Relaxed surfaces of NbSe2 (R3m)

Miller indices refer to the conventional cell with roughly a = 3.5 Å, c = 18.9 Å. A slab's termination, or an adsorbate's site, needn't be the most stable one. Unless it was free, the lattice is the bulk crystal's, which may come from another functional.

A (0001) slab (NbSe2), relaxed in RPBE:
3
Lattice="3.4515 0 0 -1.7257 2.9891 0 0 0 18.143" pbc="T T F"
Se 0 0 7.371
Nb 0 1.993 9.07
Se 0 0 10.769

A (0001) slab with H added as an adsorbate (HNb3Se6), relaxed in RPBE with the first 6 atoms held:
10
Lattice="0 5.9781 0 -5.1772 2.9891 0 0 0 18.143" pbc="T T F"
Se 0 0 6.121
Se -1.726 2.989 6.121
Se -3.451 5.978 6.121
Nb -3.451 1.993 7.82
Nb 0 1.993 7.82
Nb -1.726 4.982 7.82
Se -1.726 2.949 9.527
Se -5.142 3.009 9.527
Se -3.579 6.052 9.614
H -2.13 5.215 9.691

A (0001) slab with H added as an adsorbate (HNb3Se6), relaxed in RPBE with the first 6 atoms held:
10
Lattice="0 5.9781 0 -5.1772 2.9891 0 0 0 18.143" pbc="T T F"
Se 0 0 6.121
Se -1.726 2.989 6.121
Se -3.451 5.978 6.121
Nb -3.451 1.993 7.82
Nb 0 1.993 7.82
Nb -1.726 4.982 7.82
Se -5.145 3.008 9.524
Se -1.727 2.914 9.561
Se -3.517 6.015 9.561
H -2.038 4.802 9.656

A (0001) slab with H added as an adsorbate (HNb3Se6), relaxed in RPBE with the first 6 atoms held:
10
Lattice="0 5.9781 0 -5.1772 2.9891 0 0 0 18.143" pbc="T T F"
Se 0 0 6.121
Se -1.726 2.989 6.121
Se -3.451 5.978 6.121
Nb -3.451 1.993 7.82
Nb 0 1.993 7.82
Nb -1.726 4.982 7.82
Se 0 0 9.463
Se -1.726 2.989 9.523
Se -3.451 5.978 9.523
H 0 0 10.953

A (0001) slab with H added as an adsorbate (HNb3Se6), relaxed in RPBE with the first 6 atoms held:
10
Lattice="0 5.9781 0 -5.1772 2.9891 0 0 0 18.143" pbc="T T F"
Se 0 0 6.121
Se -1.726 2.989 6.121
Se -3.451 5.978 6.121
Nb -3.451 1.993 7.82
Nb 0 1.993 7.82
Nb -1.726 4.982 7.82
H -1.726 0.996 7.848
Se -5.153 2.975 9.542
Se -1.726 3.017 9.542
Se -3.476 5.964 9.542

A (0001) slab with OH added as an adsorbate (HNb3OSe6), relaxed in RPBE with the first 6 atoms held:
11
Lattice="0 5.9781 0 -5.1772 2.9891 0 0 0 18.143" pbc="T T F"
Se 0 0 6.121
Se -1.726 2.989 6.121
Se -3.451 5.978 6.121
Nb -3.451 1.993 7.82
Nb 0 1.993 7.82
Nb -1.726 4.982 7.82
Se -0.007 5.981 9.419
Se -1.728 2.989 9.525
Se -3.452 5.978 9.527
O -0.081 5.951 11.286
H -4.722 3.734 11.559

A (0001) slab with N added as an adsorbate (NNb3Se6), relaxed in RPBE with the first 6 atoms held:
10
Lattice="0 5.9781 0 -5.1772 2.9891 0 0 0 18.143" pbc="T T F"
Se 0 0 6.121
Se -1.726 2.989 6.121
Se -3.451 5.978 6.121
Nb -3.451 1.993 7.82
Nb 0 1.993 7.82
Nb -1.726 4.982 7.82
Se -1.725 2.892 9.619
Se -5.095 3.036 9.623
Se -3.535 6.027 9.619
N -1.722 4.984 9.927

A (0001) slab with N added as an adsorbate (NNb3Se6), relaxed in RPBE with the first 6 atoms held:
10
Lattice="0 5.9781 0 -5.1772 2.9891 0 0 0 18.143" pbc="T T F"
Se 0 0 6.121
Se -1.726 2.989 6.121
Se -3.451 5.978 6.121
Nb -3.451 1.993 7.82
Nb 0 1.993 7.82
Nb -1.726 4.982 7.82
N -1.726 0.996 8.042
Se -5.022 2.9 9.603
Se -1.726 3.168 9.603
Se -3.606 5.889 9.603
